Relaxed structures from a DFT study of Sb on Ge's site at the extrinsic stacking fault on (111) in Ge (Fd-3m)

They can include metastable forms, forms that only their symmetry keeps from distorting, and reference structures, such as a clean host or a free molecule. Many lattices were held, and may come from another functional. Learned potentials proposed many of the starting structures, and made any amorphous part.

A periodic cell with the fault and a point defect at one site (167 Ge and 1 Sb atoms, charge +1), relaxed in r2SCAN:
168
Lattice="12.0491 -6.9566 0 0 13.9131 0 0 0 22.9983" pbc="T T T"
Ge 10.038 -3.477 2.429
Ge 4.017 -0.003 2.434
Ge 8.034 -0.001 2.431
Ge 12.046 0.001 2.429
Ge 2.007 3.478 2.434
Ge 6.027 3.478 2.434
Ge 10.045 3.479 2.429
Ge 4.017 6.957 2.43
Ge 8.037 6.958 2.429
Ge 2.009 10.43 2.429
Ge 6.025 10.43 2.429
Ge 0 13.912 2.431
Ge 8.034 -4.638 3.247
Ge 12.046 -4.637 3.24
Ge 6.027 -1.165 3.24
Ge 10.042 -1.16 3.248
Ge 4.018 2.318 3.25
Ge 8.039 2.32 3.24
Ge 2.006 5.8 3.24
Ge 6.029 5.8 3.24
Ge 10.042 5.796 3.248
Ge 0.001 9.275 3.248
Ge 4.018 9.274 3.247
Ge 2.008 12.748 3.24
Ge 8.033 -4.639 5.705
Ge 12.035 -4.634 5.695
Ge 6.027 -1.175 5.695
Ge 10.039 -1.16 5.706
Ge 4.016 2.318 5.714
Ge 8.046 2.323 5.695
Ge 1.997 5.805 5.695
Ge 6.036 5.806 5.695
Ge 10.042 5.797 5.705
Ge -0.001 9.274 5.705
Ge 4.016 9.272 5.705
Ge 2.005 12.737 5.696
Ge 8.036 -2.323 6.53
Ge 1.994 1.15 6.488
Ge 6.04 1.15 6.49
Ge 10.045 1.157 6.531
Ge -0.001 4.638 6.525
Ge 8.035 4.638 6.524
Ge 12.046 4.634 6.531
Ge 4.017 4.655 6.489
Ge 2.008 8.119 6.53
Ge 6.026 8.12 6.53
Ge 10.038 8.114 6.53
Ge 4.017 11.591 6.524
Ge 8.047 -2.333 9.011
Ge 12.043 -2.316 9.004
Ge 1.869 1.078 8.958
Ge 6.165 1.078 8.959
Ge 10.06 1.153 9.011
Ge 8.039 4.641 9.003
Ge 12.035 4.624 9.01
Ge 4.016 4.799 8.958
Ge 2.005 8.133 9.01
Ge 6.029 8.134 9.01
Ge 10.024 8.109 9.01
Ge 4.017 11.585 9.003
Ge 10.039 -1.16 9.844
Sb 4.016 2.318 9.845
Ge 10.041 5.796 9.844
Ge 0 9.274 9.846
Ge 4.016 9.272 9.844
Ge 8.033 9.274 9.846
Ge 12.006 -4.625 9.851
Ge 6.033 -1.205 9.851
Ge 8.075 2.332 9.851
Ge 1.973 5.826 9.852
Ge 6.058 5.826 9.852
Ge 1.999 12.708 9.851
Ge 8.034 -4.638 12.299
Ge 12.041 -4.645 12.304
Ge 6.037 -1.164 12.304
Ge 10.046 -1.162 12.297
Ge 8.043 2.311 12.304
Ge 2.011 5.809 12.304
Ge 6.024 5.809 12.305
Ge 10.038 5.795 12.297
Ge 0.001 9.275 12.299
Ge 4.018 9.28 12.297
Ge 1.998 12.749 12.304
Ge 4.018 2.319 12.472
Ge 10.037 -3.478 13.126
Ge 4.016 -0.041 13.147
Ge 8.04 -0.005 13.129
Ge 12.046 0.002 13.126
Ge 1.973 3.498 13.148
Ge 6.06 3.498 13.148
Ge 10.045 3.479 13.126
Ge 4.017 6.964 13.128
Ge 8.036 6.959 13.126
Ge 12.043 6.952 13.128
Ge 2.007 10.43 13.125
Ge 6.026 10.43 13.126
Ge 10.04 -3.477 15.605
Ge 0 -0.001 15.608
Ge 4.017 -0.01 15.625
Ge 8.033 -0.001 15.608
Ge 12.047 0.001 15.606
Ge 2 3.483 15.625
Ge 6.034 3.483 15.625
Ge 10.043 3.478 15.605
Ge 4.017 6.957 15.608
Ge 8.035 6.957 15.605
Ge 2.009 10.432 15.605
Ge 6.025 10.432 15.605
Ge 8.034 -4.638 16.426
Ge 12.043 -4.64 16.432
Ge 6.031 -1.164 16.432
Ge 10.042 -1.16 16.427
Ge 4.017 2.319 16.424
Ge 8.041 2.317 16.432
Ge 2.008 5.804 16.432
Ge 6.028 5.804 16.432
Ge 10.042 5.796 16.427
Ge 0.001 9.276 16.426
Ge 4.018 9.276 16.427
Ge 2.004 12.748 16.432
Ge 8.033 -4.638 18.883
Ge 12.047 -4.639 18.888
Ge 6.027 -1.161 18.888
Ge 10.042 -1.16 18.885
Ge 4.017 2.319 18.884
Ge 8.035 2.318 18.888
Ge 2.008 5.799 18.888
Ge 6.025 5.799 18.888
Ge 10.041 5.797 18.884
Ge 0 9.274 18.883
Ge 4.017 9.275 18.884
Ge 2.007 12.752 18.888
Ge 10.04 -5.798 19.7
Ge 4.017 -2.319 19.7
Ge 8.035 -2.32 19.7
Ge 2.009 1.159 19.699
Ge 6.026 1.159 19.699
Ge 10.043 1.159 19.7
Ge 0.001 4.637 19.7
Ge 4.017 4.638 19.699
Ge 8.034 4.638 19.7
Ge 2.009 8.118 19.7
Ge 6.026 8.118 19.699
Ge 0 11.593 19.7
Ge 10.042 -5.798 22.156
Ge 4.017 -2.32 22.158
Ge 8.034 -2.32 22.156
Ge 2.009 1.158 22.157
Ge 6.025 1.159 22.157
Ge 10.042 1.159 22.156
Ge 0.001 4.636 22.158
Ge 4.017 4.637 22.157
Ge 8.034 4.637 22.158
Ge 2.009 8.115 22.156
Ge 6.026 8.115 22.156
Ge 0.001 11.593 22.156
Ge 6.026 -3.48 22.97
Ge 10.041 -3.478 22.971
Ge 0.001 -0.001 22.971
Ge 4.018 0 22.973
Ge 8.034 -0.001 22.971
Ge 2.01 3.477 22.973
Ge 6.025 3.477 22.973
Ge 10.043 3.478 22.971
Ge 0.001 6.956 22.971
Ge 4.018 6.956 22.971
Ge 8.035 6.956 22.97
Ge 2.01 10.433 22.97

A periodic cell with the fault and a point defect at one site (167 Ge and 1 Sb atoms, charge +1), relaxed in r2SCAN:
168
Lattice="12.0491 -6.9566 0 0 13.9131 0 0 0 22.9983" pbc="T T T"
Ge 10.032 -3.474 2.423
Ge 4.02 -0.003 2.427
Ge 8.033 0.001 2.432
Ge 2.009 3.481 2.428
Ge 6.034 3.483 2.423
Ge 10.042 3.477 2.432
Ge 0 6.954 2.433
Ge 4.018 6.955 2.432
Ge 8.034 6.957 2.432
Ge 12.047 6.954 2.428
Ge 2.008 10.423 2.423
Ge 6.023 10.434 2.432
Ge 8.032 -4.637 3.248
Ge 12.043 -4.634 3.227
Ge 6.027 -1.16 3.247
Ge 10.04 -1.159 3.248
Ge 4.025 2.323 3.227
Ge 8.035 2.319 3.248
Ge 2.009 5.798 3.247
Ge 6.027 5.798 3.248
Ge 10.041 5.796 3.247
Ge 0 9.273 3.248
Ge 4.017 9.273 3.248
Ge 2.009 12.744 3.227
Ge 8.028 -4.635 5.706
Ge 12.014 -4.618 5.684
Ge 6.028 -1.162 5.704
Ge 10.035 -1.158 5.706
Ge 4.052 2.338 5.684
Ge 8.038 2.321 5.706
Ge 2.008 5.8 5.705
Ge 6.03 5.799 5.706
Ge 10.037 5.794 5.704
Ge 0 9.268 5.706
Ge 4.016 9.268 5.706
Ge 2.008 12.712 5.683
Ge 2.009 1.158 6.358
Ge 8.033 -2.319 6.534
Ge 6.035 1.155 6.528
Ge 10.042 1.159 6.534
Ge -0.001 4.648 6.527
Ge 4.019 4.647 6.527
Ge 8.033 4.637 6.535
Ge 12.042 4.631 6.527
Ge 2.009 8.116 6.535
Ge 6.026 8.116 6.534
Ge 10.032 8.112 6.527
Ge 4.025 11.587 6.528
Ge 8.033 -2.319 9.013
Ge 12.04 -2.275 9.006
Ge 6.069 1.146 9.007
Sb 2.009 1.158 9.014
Ge 10.041 1.159 9.013
Ge 8.035 4.638 9.013
Ge 12.017 4.606 9.006
Ge 4.028 4.681 9.006
Ge 2.008 8.115 9.013
Ge 6.025 8.115 9.013
Ge 9.999 8.103 9.006
Ge 4.05 11.562 9.007
Ge 10.025 -1.148 9.848
Ge 8.051 2.326 9.849
Ge 12.046 2.298 9.849
Ge 6.041 5.808 9.849
Ge 4.018 9.254 9.849
Ge 8.014 9.282 9.849
Ge 11.907 -4.556 9.898
Ge 6.03 -1.164 9.852
Ge 4.159 2.4 9.898
Ge 2.008 5.803 9.853
Ge 10.036 5.794 9.853
Ge 2.008 12.587 9.899
Ge 12.041 -4.632 12.342
Ge 6.033 -1.163 12.304
Ge 10.041 -1.156 12.302
Ge 4.027 2.324 12.343
Ge 8.037 2.318 12.303
Ge 12.048 2.316 12.303
Ge 2.01 5.806 12.305
Ge 6.027 5.8 12.303
Ge 10.035 5.793 12.304
Ge 4.02 9.273 12.302
Ge 8.031 9.275 12.302
Ge 2.01 12.742 12.343
Ge 10.026 -3.47 13.137
Ge 4.027 -0.007 13.128
Ge 8.035 0.002 13.126
Ge 12.047 0 13.126
Ge 2.009 3.49 13.128
Ge 6.04 3.487 13.138
Ge 10.042 3.476 13.126
Ge 4.02 6.956 13.126
Ge 8.032 6.959 13.126
Ge 12.039 6.95 13.128
Ge 2.009 10.416 13.138
Ge 6.024 10.432 13.126
Ge 10.036 -3.476 15.614
Ge -0.001 -0.001 15.608
Ge 4.017 -0.001 15.609
Ge 8.032 0.001 15.605
Ge 2.008 3.478 15.608
Ge 6.029 3.481 15.615
Ge 10.042 3.477 15.605
Ge -0.001 6.954 15.605
Ge 4.018 6.955 15.606
Ge 8.034 6.958 15.605
Ge 2.008 10.428 15.615
Ge 6.023 10.434 15.605
Ge 6.026 -1.16 16.424
Ge 10.04 -1.156 16.428
Ge -0.001 2.32 16.424
Ge 4.019 2.32 16.425
Ge 8.037 2.318 16.428
Ge 12.048 2.315 16.428
Ge 2.009 5.798 16.424
Ge 6.027 5.801 16.428
Ge 10.041 5.796 16.424
Ge 4.019 9.273 16.428
Ge 8.03 9.275 16.428
Ge 2.009 12.751 16.425
Ge 2.008 -1.16 18.882
Ge 6.023 -1.159 18.881
Ge 10.04 -1.159 18.884
Ge 0 2.318 18.882
Ge 4.017 2.319 18.883
Ge 8.034 2.319 18.885
Ge 2.008 5.795 18.881
Ge 6.026 5.798 18.885
Ge 10.042 5.797 18.881
Ge 0 9.272 18.884
Ge 4.017 9.273 18.884
Ge 8.031 9.275 18.884
Ge 10.04 -5.797 19.696
Ge 4.017 -2.32 19.696
Ge 8.031 -2.318 19.696
Ge 2.009 1.159 19.696
Ge 6.026 1.159 19.696
Ge 10.041 1.159 19.701
Ge 0 4.638 19.696
Ge 4.018 4.638 19.696
Ge 8.035 4.638 19.697
Ge 2.009 8.113 19.697
Ge 6.025 8.115 19.701
Ge 0 11.593 19.696
Ge 10.04 -5.797 22.154
Ge 8.03 -2.318 22.153
Ge 2.008 1.159 22.154
Ge 6.026 1.159 22.154
Ge 10.041 1.158 22.158
Ge 0 4.637 22.154
Ge 4.018 4.637 22.154
Ge 8.037 4.639 22.154
Ge 2.008 8.111 22.154
Ge 6.025 8.115 22.158
Ge 0 11.592 22.154
Ge 4.016 11.592 22.153
Ge 6.024 -3.479 22.972
Ge 10.038 -3.477 22.965
Ge 0 -0.001 22.968
Ge 4.018 -0.001 22.967
Ge 8.033 0 22.972
Ge 2.009 3.478 22.968
Ge 6.029 3.48 22.966
Ge 10.043 3.478 22.972
Ge 0 6.955 22.973
Ge 4.018 6.955 22.972
Ge 8.034 6.957 22.972
Ge 2.009 10.43 22.965

A periodic cell with the fault and a point defect at one site (167 Ge and 1 Sb atoms, charge +1), relaxed in r2SCAN:
168
Lattice="12.0491 -6.9566 0 0 13.9131 0 0 0 22.9983" pbc="T T T"
Ge 10.026 -3.47 2.414
Ge 4.028 -0.007 2.426
Ge 8.036 0.001 2.427
Ge 12.048 0.001 2.428
Ge 2.009 3.491 2.426
Ge 6.04 3.487 2.414
Ge 10.041 3.475 2.428
Ge 12.039 6.95 2.427
Ge 4.02 6.958 2.428
Ge 8.031 6.957 2.428
Ge 2.008 10.416 2.414
Ge 6.025 10.432 2.427
Ge 12.04 -4.631 3.206
Ge 6.034 -1.164 3.247
Ge 10.042 -1.157 3.249
Ge 4.027 2.324 3.206
Ge 8.035 2.317 3.249
Ge 2.01 5.806 3.247
Ge 6.026 5.799 3.249
Ge 10.034 5.792 3.248
Ge -0.001 9.274 3.25
Ge 4.02 9.274 3.249
Ge 8.032 9.274 3.249
Ge 2.01 12.741 3.207
Ge 11.905 -4.556 5.656
Ge 6.029 -1.163 5.703
Ge 10.024 -1.148 5.707
Ge 8.051 2.325 5.708
Ge 12.044 2.298 5.708
Ge 4.157 2.4 5.656
Ge 2.007 5.803 5.704
Ge 6.039 5.809 5.707
Ge 10.034 5.792 5.704
Ge 4.019 9.255 5.708
Ge 8.012 9.282 5.707
Ge 2.007 12.588 5.656
Ge 8.032 -2.32 6.542
Ge 12.038 -2.275 6.549
Ge 6.067 1.147 6.55
Sb 2.007 1.159 6.541
Ge 10.04 1.158 6.543
Ge 8.031 4.637 6.543
Ge 12.016 4.606 6.549
Ge 4.027 4.681 6.549
Ge 2.007 8.116 6.543
Ge 6.024 8.116 6.543
Ge 9.997 8.103 6.549
Ge 4.049 11.563 6.549
Ge 4.024 -2.324 9.028
Ge 8.034 -2.321 9.022
Ge 6.033 1.154 9.029
Ge 10.04 1.159 9.023
Ge -0.001 4.647 9.028
Ge 4.016 4.648 9.028
Ge 8.029 4.636 9.022
Ge 12.039 4.631 9.028
Ge 2.007 8.118 9.022
Ge 6.023 8.116 9.022
Ge 10.031 8.11 9.028
Ge 2.007 1.159 9.196
Ge 10.036 -1.158 9.849
Ge 6.027 5.8 9.85
Ge 4.015 9.27 9.849
Ge 8.026 9.276 9.849
Ge 12.013 -4.619 9.871
Ge 6.028 -1.164 9.851
Ge 4.049 2.338 9.871
Ge 8.036 2.32 9.85
Ge 12.046 2.312 9.85
Ge 2.006 5.802 9.852
Ge 10.034 5.793 9.852
Ge 2.006 12.713 9.871
Ge 8.033 -4.638 12.303
Ge 12.041 -4.633 12.323
Ge 6.028 -1.161 12.304
Ge 10.042 -1.159 12.303
Ge 4.025 2.324 12.323
Ge 8.034 2.319 12.303
Ge 2.009 5.8 12.305
Ge 6.026 5.798 12.303
Ge 10.039 5.795 12.305
Ge 0 9.275 12.303
Ge 4.018 9.275 12.303
Ge 2.009 12.744 12.323
Ge 10.032 -3.474 13.132
Ge 4.02 -0.002 13.124
Ge 8.034 0 13.122
Ge 2.008 3.482 13.124
Ge 6.033 3.483 13.132
Ge 10.041 3.476 13.123
Ge -0.001 6.957 13.123
Ge 4.018 6.957 13.123
Ge 8.032 6.957 13.123
Ge 12.045 6.954 13.125
Ge 2.008 10.424 13.132
Ge 6.025 10.433 13.122
Ge 6.026 -3.479 15.601
Ge 10.04 -3.477 15.609
Ge 0 -0.001 15.604
Ge 4.017 -0.001 15.603
Ge 8.034 0 15.601
Ge 2.009 3.479 15.603
Ge 6.027 3.479 15.609
Ge 10.041 3.477 15.602
Ge 0.001 6.957 15.602
Ge 4.018 6.957 15.601
Ge 8.033 6.956 15.602
Ge 2.009 10.432 15.609
Ge 8.033 -4.639 16.422
Ge 2.01 -1.16 16.421
Ge 6.027 -1.159 16.419
Ge 10.043 -1.157 16.422
Ge 0.001 2.319 16.422
Ge 4.018 2.319 16.422
Ge 8.035 2.317 16.423
Ge 2.01 5.798 16.419
Ge 6.026 5.799 16.423
Ge 10.041 5.796 16.42
Ge 0 9.275 16.423
Ge 4.02 9.275 16.422
Ge 8.034 -4.639 18.879
Ge 2.009 -1.16 18.879
Ge 6.026 -1.16 18.875
Ge 10.043 -1.158 18.879
Ge 0.002 2.318 18.879
Ge 4.018 2.318 18.879
Ge 8.035 2.318 18.879
Ge 2.01 5.797 18.876
Ge 6.026 5.797 18.879
Ge 10.042 5.797 18.876
Ge 0.001 9.275 18.88
Ge 4.02 9.275 18.879
Ge 10.043 -5.798 19.692
Ge 4.019 -2.318 19.691
Ge 8.034 -2.318 19.689
Ge 2.01 1.159 19.694
Ge 6.026 1.158 19.691
Ge 10.043 1.16 19.695
Ge 0.003 4.638 19.691
Ge 4.018 4.638 19.692
Ge 8.035 4.638 19.69
Ge 2.011 8.115 19.689
Ge 6.027 8.116 19.695
Ge 0.001 11.595 19.692
Ge 10.041 -5.798 22.149
Ge 4.019 -2.321 22.149
Ge 8.031 -2.317 22.145
Ge 6.028 1.159 22.149
Ge 0.001 4.639 22.149
Ge 4.019 4.639 22.149
Ge 8.038 4.639 22.146
Ge 2.01 8.112 22.146
Ge 2.01 1.159 22.152
Ge 10.043 1.159 22.152
Ge 6.027 8.116 22.152
Ge 0 11.592 22.15
Ge 6.027 -3.478 22.967
Ge 10.039 -3.476 22.956
Ge 0.001 -0.001 22.965
Ge 4.019 -0.001 22.964
Ge 8.035 0 22.967
Ge 2.01 3.479 22.964
Ge 6.031 3.481 22.957
Ge 10.043 3.478 22.968
Ge 0.003 6.957 22.968
Ge 4.019 6.957 22.968
Ge 8.035 6.956 22.968
Ge 2.01 10.43 22.957

A periodic cell with the fault and a point defect at one site (167 Ge and 1 Sb atoms, charge +1), relaxed in r2SCAN:
168
Lattice="12.0491 -6.9566 0 0 13.9131 0 0 0 22.9983" pbc="T T T"
Ge 10.037 -3.477 2.428
Ge 4.017 -0.041 2.405
Ge 8.041 -0.004 2.427
Ge 12.046 0.003 2.428
Ge 1.973 3.499 2.405
Ge 6.06 3.499 2.404
Ge 10.045 3.481 2.427
Ge 4.017 6.965 2.426
Ge 8.037 6.96 2.427
Ge 12.043 6.953 2.427
Ge 2.007 10.43 2.427
Ge 6.025 10.431 2.427
Ge 4.018 2.319 3.075
Ge 12.041 -4.644 3.247
Ge 6.037 -1.163 3.246
Ge 8.043 2.312 3.246
Ge 2.011 5.809 3.246
Ge 6.024 5.809 3.245
Ge 1.998 12.749 3.246
Ge 8.033 -4.637 3.251
Ge 10.046 -1.161 3.254
Ge 10.038 5.796 3.253
Ge 0 9.276 3.251
Ge 4.017 9.281 3.253
Ge 8.033 -4.638 5.708
Ge 12.006 -4.623 5.704
Ge 6.034 -1.203 5.704
Ge 10.04 -1.159 5.712
Sb 4.016 2.319 5.709
Ge 8.075 2.332 5.703
Ge 1.974 5.826 5.704
Ge 6.058 5.827 5.703
Ge 10.041 5.797 5.711
Ge 0.001 9.275 5.708
Ge 4.017 9.274 5.711
Ge 1.999 12.709 5.704
Ge 8.047 -2.332 6.545
Ge 10.06 1.155 6.544
Ge 12.035 4.625 6.545
Ge 2.005 8.135 6.545
Ge 6.03 8.135 6.544
Ge 10.023 8.11 6.545
Ge 12.043 -2.315 6.552
Ge 1.869 1.079 6.597
Ge 6.165 1.079 6.597
Ge 8.039 4.641 6.552
Ge 4.017 4.799 6.597
Ge 4.017 11.587 6.551
Ge 4.017 -2.32 9.03
Ge 8.036 -2.322 9.025
Ge 10.045 1.158 9.024
Ge -0.001 4.639 9.031
Ge 8.034 4.638 9.03
Ge 12.046 4.634 9.024
Ge 2.008 8.12 9.025
Ge 6.026 8.12 9.024
Ge 10.037 8.115 9.025
Ge 1.994 1.151 9.068
Ge 6.041 1.15 9.067
Ge 4.017 4.655 9.067
Ge 8.032 -4.638 9.85
Ge 10.039 -1.159 9.849
Ge 4.017 2.318 9.841
Ge 10.042 5.798 9.848
Ge -0.001 9.274 9.85
Ge 4.016 9.273 9.848
Ge 12.034 -4.633 9.859
Ge 6.027 -1.175 9.859
Ge 8.047 2.323 9.86
Ge 1.996 5.807 9.859
Ge 6.036 5.807 9.859
Ge 2.005 12.738 9.859
Ge 8.034 -4.637 12.303
Ge 12.046 -4.636 12.31
Ge 6.027 -1.164 12.31
Ge 10.042 -1.159 12.302
Ge 4.018 2.319 12.3
Ge 8.039 2.321 12.31
Ge 2.006 5.801 12.31
Ge 6.029 5.801 12.31
Ge 10.042 5.797 12.302
Ge 0.001 9.275 12.303
Ge 4.018 9.276 12.302
Ge 2.008 12.749 12.309
Ge 10.038 -3.476 13.125
Ge 4.017 -0.002 13.12
Ge 8.034 -0.001 13.122
Ge 12.046 0.002 13.126
Ge 2.007 3.479 13.12
Ge 6.026 3.479 13.12
Ge 10.045 3.48 13.126
Ge 4.017 6.958 13.122
Ge 8.037 6.959 13.125
Ge 2.009 10.43 13.125
Ge 6.025 10.43 13.126
Ge -0.001 13.912 13.121
Ge 6.025 -3.48 15.603
Ge 10.04 -3.478 15.603
Ge 0 -0.001 15.599
Ge 4.016 0 15.6
Ge 8.033 -0.001 15.6
Ge 2.009 3.477 15.6
Ge 6.024 3.478 15.6
Ge 10.042 3.478 15.603
Ge -0.001 6.957 15.603
Ge 4.017 6.957 15.6
Ge 8.034 6.957 15.603
Ge 2.008 10.433 15.602
Ge 8.034 -4.638 16.422
Ge 2.009 -1.16 16.417
Ge 6.025 -1.159 16.418
Ge 10.041 -1.159 16.42
Ge 0.001 2.318 16.418
Ge 4.017 2.319 16.42
Ge 8.034 2.319 16.418
Ge 2.01 5.797 16.418
Ge 6.025 5.798 16.418
Ge 10.043 5.798 16.419
Ge 0.001 9.275 16.422
Ge 4.017 9.275 16.419
Ge 8.033 -4.637 18.878
Ge 2.008 -1.16 18.874
Ge 6.025 -1.16 18.875
Ge 10.039 -1.158 18.875
Ge -0.001 2.319 18.875
Ge 4.016 2.319 18.877
Ge 8.034 2.319 18.875
Ge 2.008 5.797 18.875
Ge 6.025 5.797 18.875
Ge 10.044 5.798 18.875
Ge 0 9.275 18.878
Ge 4.017 9.272 18.875
Ge 10.042 -5.797 19.692
Ge 8.033 -2.318 19.692
Ge 12.047 -2.317 19.685
Ge 2.008 1.159 19.69
Ge 6.026 1.159 19.69
Ge 10.041 1.16 19.692
Ge 4.017 4.639 19.69
Ge 8.036 4.639 19.684
Ge 2.009 8.115 19.692
Ge 6.025 8.116 19.692
Ge 0.001 11.594 19.691
Ge 4.017 11.591 19.684
Ge 10.041 -5.796 22.15
Ge 8.033 -2.32 22.15
Ge 12.041 -2.314 22.14
Ge 2.006 1.158 22.148
Ge 6.028 1.158 22.148
Ge 10.042 1.16 22.15
Ge 4.017 4.641 22.148
Ge 8.042 4.643 22.14
Ge 2.008 8.116 22.15
Ge 6.026 8.116 22.15
Ge 0.001 11.593 22.149
Ge 4.017 11.584 22.14
Ge 4.017 -0.01 22.947
Ge 2.001 3.484 22.947
Ge 6.035 3.484 22.947
Ge 6.026 -3.479 22.967
Ge 10.041 -3.478 22.968
Ge 8.036 -0.001 22.966
Ge 10.043 3.479 22.967
Ge 0.001 6.957 22.968
Ge 4.018 6.96 22.966
Ge 8.035 6.958 22.967
Ge 12.048 6.956 22.967
Ge 2.009 10.434 22.967

A periodic cell with the fault and a point defect at one site (167 Ge and 1 Sb atoms, charge +1), relaxed in r2SCAN:
168
Lattice="12.0491 -6.9566 0 0 13.9131 0 0 0 22.9983" pbc="T T T"
Ge 6.024 -3.478 2.433
Ge 10.008 -3.449 2.426
Sb 0.001 0 2.436
Ge 4.06 0.012 2.426
Ge 8.034 -0.001 2.431
Ge 10.032 3.434 2.426
Ge 2.042 3.508 2.426
Ge 6.025 3.478 2.433
Ge 0 6.956 2.433
Ge 4.017 6.956 2.431
Ge 7.99 6.97 2.427
Ge 2.018 10.391 2.427
Ge 8.027 -4.634 3.268
Ge 2.15 -1.241 3.318
Ge 6.045 -1.166 3.264
Ge 10.039 -1.14 3.264
Ge 4.024 2.322 3.268
Ge 8.018 2.306 3.264
Ge 0.001 2.482 3.318
Ge 9.901 5.716 3.318
Ge 2.013 5.817 3.264
Ge 6.007 5.79 3.264
Ge 0.001 9.268 3.269
Ge 4.032 9.262 3.264
Ge 8.025 -4.634 5.724
Ge 6.026 -1.159 5.722
Ge 10.038 -1.159 5.722
Ge 4.023 2.323 5.724
Ge 8.032 2.316 5.722
Ge 2.01 5.799 5.722
Ge 6.022 5.798 5.722
Ge -0.001 9.267 5.725
Ge 4.016 9.273 5.722
Ge 2.018 -1.166 5.765
Ge 0 2.331 5.766
Ge 10.03 5.791 5.766
Ge 8.033 -2.316 6.547
Ge 6.027 1.158 6.547
Ge 10.038 1.158 6.547
Ge 4.016 4.641 6.547
Ge 2.011 8.115 6.548
Ge 6.023 8.115 6.547
Ge 10.031 -5.791 6.551
Ge 4.032 -2.328 6.561
Ge 2.019 1.165 6.55
Ge 8.017 4.628 6.561
Ge 0 4.656 6.561
Ge 0.001 11.582 6.551
Ge 10.04 -5.797 9.031
Ge 4.021 -2.322 9.037
Ge 8.033 -2.319 9.026
Ge 2.009 1.16 9.03
Ge 6.024 1.159 9.026
Ge 10.04 1.159 9.026
Ge 0 4.643 9.037
Ge 4.016 4.639 9.026
Ge 8.028 4.635 9.037
Ge 2.008 8.117 9.027
Ge 6.024 8.116 9.026
Ge 0 11.593 9.031
Ge 8.03 -4.638 9.846
Ge 2.009 -1.161 9.845
Ge 6.027 -1.159 9.848
Ge 10.037 -1.158 9.848
Ge -0.001 2.32 9.846
Ge 4.017 2.32 9.845
Ge 8.031 2.315 9.848
Ge 12.047 2.316 9.846
Ge 2.01 5.799 9.848
Ge 6.021 5.798 9.848
Ge 10.038 5.795 9.846
Ge 4.016 9.272 9.848
Ge 8.034 -4.637 12.299
Ge 2.009 -1.159 12.299
Ge 6.027 -1.158 12.3
Ge 10.041 -1.159 12.3
Ge 0.002 2.319 12.299
Ge 4.018 2.32 12.298
Ge 8.034 2.317 12.3
Ge 2.011 5.798 12.3
Ge 6.025 5.799 12.3
Ge 10.042 5.797 12.299
Ge 0.001 9.275 12.299
Ge 4.017 9.274 12.3
Ge 6.024 -3.478 13.114
Ge 10.041 -3.478 13.116
Ge 0 0 13.117
Ge 4.017 0 13.115
Ge 8.033 0 13.12
Ge 2.009 3.479 13.115
Ge 6.026 3.479 13.114
Ge 10.041 3.477 13.116
Ge 0 6.955 13.115
Ge 4.017 6.956 13.12
Ge 8.033 6.956 13.116
Ge 2.009 10.434 13.116
Ge 6.023 -3.478 15.592
Ge 10.041 -3.478 15.594
Ge 0.001 0 15.596
Ge 4.018 0 15.594
Ge 8.033 -0.001 15.598
Ge 2.01 3.479 15.594
Ge 6.028 3.479 15.592
Ge 10.042 3.477 15.595
Ge 0.001 6.953 15.592
Ge 4.017 6.956 15.598
Ge 8.033 6.956 15.595
Ge 2.009 10.434 15.594
Ge 8.031 -4.636 16.407
Ge 2.011 -1.16 16.413
Ge 6.026 -1.16 16.414
Ge 10.042 -1.16 16.414
Ge 0.002 2.32 16.412
Ge 4.021 2.32 16.408
Ge 8.035 2.319 16.414
Ge 2.01 5.797 16.414
Ge 6.026 5.797 16.415
Ge 10.042 5.797 16.413
Ge 0.002 9.272 16.408
Ge 4.018 9.276 16.415
Ge 8.026 -4.634 18.862
Ge 2.012 -1.162 18.87
Ge 6.026 -1.16 18.871
Ge 10.041 -1.16 18.872
Ge 0.001 2.322 18.87
Ge 4.026 2.323 18.862
Ge 8.034 2.317 18.871
Ge 2.011 5.797 18.872
Ge 6.025 5.797 18.872
Ge 10.039 5.795 18.87
Ge 0.002 9.265 18.863
Ge 4.018 9.274 18.872
Ge 10.034 -5.792 19.668
Ge 4.02 -2.32 19.687
Ge 8.034 -2.319 19.688
Ge 2.018 1.164 19.669
Ge 6.027 1.159 19.687
Ge 10.043 1.159 19.688
Ge 0.002 4.64 19.687
Ge 4.019 4.638 19.688
Ge 8.032 4.636 19.687
Ge 2.011 8.115 19.688
Ge 6.026 8.116 19.688
Ge 0.002 11.584 19.669
Ge 10.008 -5.778 22.124
Ge 4.025 -2.324 22.145
Ge 8.031 -2.317 22.147
Ge 2.044 1.179 22.125
Ge 6.029 1.16 22.146
Ge 10.041 1.155 22.147
Ge 0.001 4.645 22.145
Ge 4.021 4.64 22.147
Ge 8.027 4.633 22.145
Ge 2.01 8.112 22.147
Ge 6.022 8.116 22.147
Ge 0.001 11.554 22.125
Ge 0.002 -0.001 22.8
Ge 6.03 -3.481 22.973
Ge 10.044 -3.467 22.966
Ge 4.027 -0.008 22.966
Ge 8.034 0 22.971
Ge 2.008 3.49 22.966
Ge 6.022 3.476 22.973
Ge 10.032 3.474 22.966
Ge 8.026 6.949 22.967
Ge 0.002 6.961 22.973
Ge 4.018 6.957 22.971
Ge 2.021 10.431 22.967
